Relaxed structures: Fm-3m Au(100) on Fd-3m ZnGa2O4(100)

4 cells of Au(100) on 1 of ZnGa2O4(100), with [01-1] along [011]; the film is strained by +1.2% and +1.2% in the plane and −2.1% along its normal. The learned potential PET-MAD placed the film on the substrate, for up to three pairs of terminations. DFT then relaxed up to 6 Å on each side of the interface, with the rest of the substrate held and the rest of the film rigid, and the same atoms of each slab alone.

The interface (24 Au, 18 Ga, 36 O and 9 Zn atoms), relaxed in r2SCAN+rVV10:
87
Lattice="5.8848 0 0 0 5.8848 0 0 0 44.8" pbc="T T F"
O 1.43 2.676 6.942
O 4.224 3.878 6.961
Ga 5.842 3.439 7.304
Zn 2.922 2.997 7.997
O 5.827 1.24 9.1
O 0.058 4.543 9.051
O 2.95 1.308 9.224
Ga 4.431 5.833 9.248
Ga 1.42 0.058 9.302
O 2.896 4.616 9.306
Zn 0.006 2.873 10.228
O 1.605 0.027 11.236
O 4.273 5.873 11.207
Ga 2.963 1.48 11.26
Ga 2.927 4.418 11.279
O 1.61 2.937 11.358
O 4.279 2.945 11.354
Zn 5.872 0.001 12.343
O 2.942 1.605 13.255
O 2.942 4.279 13.255
O 0 1.605 13.445
Ga 1.471 2.942 13.35
Ga 4.414 2.942 13.35
O 0 4.279 13.445
Zn 2.942 0 14.39
O 1.337 2.942 15.336
O 4.548 2.942 15.336
Ga 0 1.471 15.431
Ga 0 4.414 15.431
O 1.337 0 15.526
O 4.548 0 15.526
Zn 2.942 2.942 16.471
O 0 1.337 17.416
O 0 4.548 17.416
Ga 1.471 0 17.511
Ga 4.414 0 17.511
O 2.942 1.337 17.606
O 2.942 4.548 17.606
Zn 0 2.942 18.552
O 1.605 0 19.497
O 4.279 0 19.497
Ga 2.942 1.471 19.592
Ga 2.942 4.414 19.592
O 1.605 2.942 19.687
O 4.279 2.942 19.687
Zn 0 0.011 20.608
O 2.947 1.605 21.596
O 2.942 4.283 21.594
O 0.011 1.618 21.733
Ga 1.486 2.929 21.672
Ga 4.415 2.956 21.657
O 0.038 4.268 21.699
Zn 2.982 0.006 22.781
Ga 0.009 4.458 23.628
Ga 5.805 1.442 23.681
O 1.268 2.945 23.699
O 4.581 2.981 23.652
O 4.664 5.845 23.728
O 1.326 0.032 23.969
Zn 2.948 2.983 24.836
O 3.398 1.351 25.666
Ga 2.005 0.195 25.819
O 2.591 4.362 26.083
Au 0.779 1.259 27.674
Au 3.874 1.369 27.84
Au 0.83 4.149 27.763
Au 3.98 4.274 27.835
Au 2.356 2.769 29.773
Au 5.329 2.765 29.799
Au 2.354 5.717 29.761
Au 5.312 5.718 29.812
Au 0.9 1.3 31.791
Au 3.836 1.309 31.778
Au 0.905 4.246 31.784
Au 3.834 4.246 31.808
Au 2.369 2.775 33.792
Au 5.311 2.775 33.792
Au 2.369 5.717 33.792
Au 5.311 5.717 33.792
Au 0.895 1.297 35.817
Au 3.837 1.297 35.817
Au 0.895 4.24 35.817
Au 3.837 4.24 35.817
Au 2.368 2.77 37.804
Au 5.31 2.77 37.804
Au 2.368 5.712 37.804
Au 5.31 5.712 37.804

The strained slab of Fm-3m Au(100) alone (24 Au atoms), relaxed in r2SCAN+rVV10:
24
Lattice="5.8848 0 0 0 5.8848 0 0 0 23.04" pbc="T T F"
Au 0.914 1.305 6.535
Au 3.855 1.305 6.535
Au 0.914 4.248 6.535
Au 3.856 4.248 6.535
Au 2.384 2.777 8.508
Au 5.326 2.777 8.507
Au 2.384 5.719 8.509
Au 5.326 5.72 8.508
Au 0.911 1.308 10.522
Au 3.854 1.308 10.521
Au 0.912 4.25 10.521
Au 3.854 4.251 10.522
Au 2.382 2.78 12.526
Au 5.324 2.78 12.526
Au 2.382 5.723 12.526
Au 5.324 5.723 12.526
Au 0.908 1.303 14.55
Au 3.85 1.303 14.55
Au 0.908 4.245 14.55
Au 3.85 4.245 14.55
Au 2.381 2.775 16.538
Au 5.323 2.775 16.538
Au 2.381 5.717 16.538
Au 5.323 5.717 16.538

The interface (24 Au, 18 Ga, 36 O and 9 Zn atoms), relaxed in r2SCAN+rVV10:
87
Lattice="5.8848 0 0 0 5.8848 0 0 0 44.8" pbc="T T F"
O 1.332 3.342 6.855
O 4.409 5.254 7.243
Ga 5.814 4.226 7.327
Zn 2.412 2.984 8.323
Ga 4.343 5.882 9.044
O 5.83 1.241 9.173
O 2.846 1.336 9.261
O 0.041 4.487 9.259
O 2.821 4.586 9.399
Ga 1.335 0.024 9.489
Zn 5.871 2.815 10.326
O 4.246 0.009 11.205
O 1.597 0.03 11.367
Ga 2.969 1.47 11.356
O 1.618 2.926 11.441
O 4.271 2.94 11.441
Ga 2.954 4.426 11.357
Zn 5.804 0 12.401
O 2.942 1.605 13.336
O 2.942 4.279 13.336
Ga 1.471 2.942 13.431
Ga 4.414 2.942 13.431
O 0 1.605 13.526
O 0 4.279 13.526
Zn 2.942 0 14.471
O 1.337 2.942 15.417
O 4.548 2.942 15.417
Ga 0 1.471 15.511
Ga 0 4.414 15.511
O 1.337 0 15.607
O 4.548 0 15.607
Zn 2.942 2.942 16.552
O 0 1.337 17.497
O 0 4.548 17.497
Ga 1.471 0 17.592
Ga 4.414 0 17.592
O 2.942 1.337 17.687
O 2.942 4.548 17.687
Zn 0 2.942 18.632
O 1.605 0 19.578
O 4.279 0 19.578
Ga 2.942 1.471 19.673
Ga 2.942 4.414 19.673
O 1.605 2.942 19.768
O 4.279 2.942 19.768
Zn 0.001 5.845 20.71
O 2.943 1.638 21.645
O 2.942 4.279 21.659
O 5.87 1.617 21.785
Ga 1.456 2.975 21.76
Ga 4.403 2.955 21.753
O 5.851 4.264 21.893
Zn 3.067 0.028 22.724
Ga 0.011 1.384 23.689
O 1.284 2.886 23.74
O 1.419 0.003 23.809
O 4.512 2.881 23.84
O 4.615 0.032 23.907
Ga 5.78 4.393 23.96
Zn 2.857 2.838 24.979
Ga 2.01 5.538 25.595
O 0.4 4.62 25.769
O 2.062 1.433 26.135
Au 3.38 4.275 27.205
Au 3.515 1.444 27.813
Au 0.373 1.481 27.784
Au 0.237 4.34 27.86
Au 1.884 2.995 29.714
Au 1.884 5.869 29.701
Au 4.795 0.007 29.772
Au 4.759 2.964 29.778
Au 3.306 1.503 31.739
Au 0.378 4.446 31.734
Au 3.316 4.453 31.745
Au 0.394 1.507 31.758
Au 1.846 0.039 33.745
Au 4.789 0.039 33.745
Au 1.846 2.982 33.745
Au 4.789 2.982 33.745
Au 0.372 1.504 35.77
Au 3.315 1.504 35.77
Au 0.372 4.446 35.77
Au 3.315 4.446 35.77
Au 1.845 0.034 37.757
Au 4.788 0.034 37.757
Au 1.845 2.976 37.757
Au 4.788 2.976 37.757

The slab of Fd-3m ZnGa2O4(100) alone (18 Ga, 36 O and 9 Zn atoms), relaxed in r2SCAN+rVV10:
63
Lattice="5.8848 0 0 0 5.8848 0 0 0 33.6" pbc="T T F"
O 1.332 3.342 7.103
O 4.409 5.254 7.491
Ga 5.814 4.226 7.575
Zn 2.412 2.984 8.571
Ga 4.343 5.882 9.292
O 5.83 1.241 9.421
O 2.846 1.336 9.509
O 0.041 4.487 9.507
O 2.821 4.586 9.647
Ga 1.335 0.024 9.737
Zn 5.871 2.815 10.573
O 4.246 0.009 11.452
O 1.597 0.03 11.615
Ga 2.969 1.47 11.604
Ga 2.954 4.426 11.605
O 1.618 2.926 11.689
O 4.271 2.94 11.688
Zn 5.804 0 12.649
O 2.942 1.605 13.584
O 2.942 4.279 13.584
Ga 1.471 2.942 13.679
Ga 4.414 2.942 13.679
O 0 1.605 13.774
O 0 4.279 13.774
Zn 2.942 0 14.719
O 1.337 2.942 15.664
O 4.548 2.942 15.664
Ga 0 1.471 15.759
Ga 0 4.414 15.759
O 1.337 0 15.854
O 4.548 0 15.854
Zn 2.942 2.942 16.8
O 0 1.337 17.745
O 0 4.548 17.745
Ga 1.471 0 17.84
Ga 4.414 0 17.84
O 2.942 1.337 17.935
O 2.942 4.548 17.935
Zn 0 2.942 18.88
O 1.605 0 19.826
O 4.279 0 19.826
Ga 2.942 1.471 19.921
Ga 2.942 4.414 19.921
O 1.605 2.942 20.015
O 4.279 2.942 20.015
Zn 0 5.808 20.955
O 2.956 1.617 21.907
O 2.945 4.272 21.909
O 5.861 1.601 21.983
Ga 1.462 2.956 21.998
Ga 4.416 2.967 21.994
O 5.877 4.245 22.145
Zn 3.058 5.87 23.028
Ga 5.863 1.336 23.856
O 1.304 2.821 23.959
O 1.395 0.042 24.103
O 4.55 2.847 24.074
O 4.643 5.836 24.164
Ga 5.879 4.344 24.306
Zn 2.915 2.377 25.018
Ga 1.644 5.808 26.041
O 0.573 4.432 26.114
O 2.589 1.294 26.488
